Relaxed surfaces of LiGaSe2 (P2/m)

Miller indices refer to the conventional cell with roughly a = 7.4 Å, b = 4.0 Å, c = 6.8 Å, beta = 110.9°. A slab's termination, or an adsorbate's site, needn't be the most stable one. Unless it was free, the lattice is the bulk crystal's, which may come from another functional.

A (001) slab (4 Ga, 4 Li and 8 Se atoms), relaxed in r2SCAN+rVV10:
16
Lattice="3.9239 0 0 0 7.3484 0 0 0 24.0473" pbc="T T F"
Se 1.962 7.278 7.006
Se 0 3.437 7.244
Li 1.962 4.844 7.745
Ga 0 1.109 7.827
Ga 0 3.57 9.692
Li 1.962 7.192 9.757
Se 0 1.24 10.281
Se 1.962 4.765 10.495
Se 1.962 2.253 13.553
Se 0 5.778 13.767
Li 1.962 7.175 14.291
Ga 0 3.448 14.355
Ga 0 5.91 16.22
Li 1.962 2.175 16.303
Se 0 3.582 16.804
Se 1.962 7.089 17.041
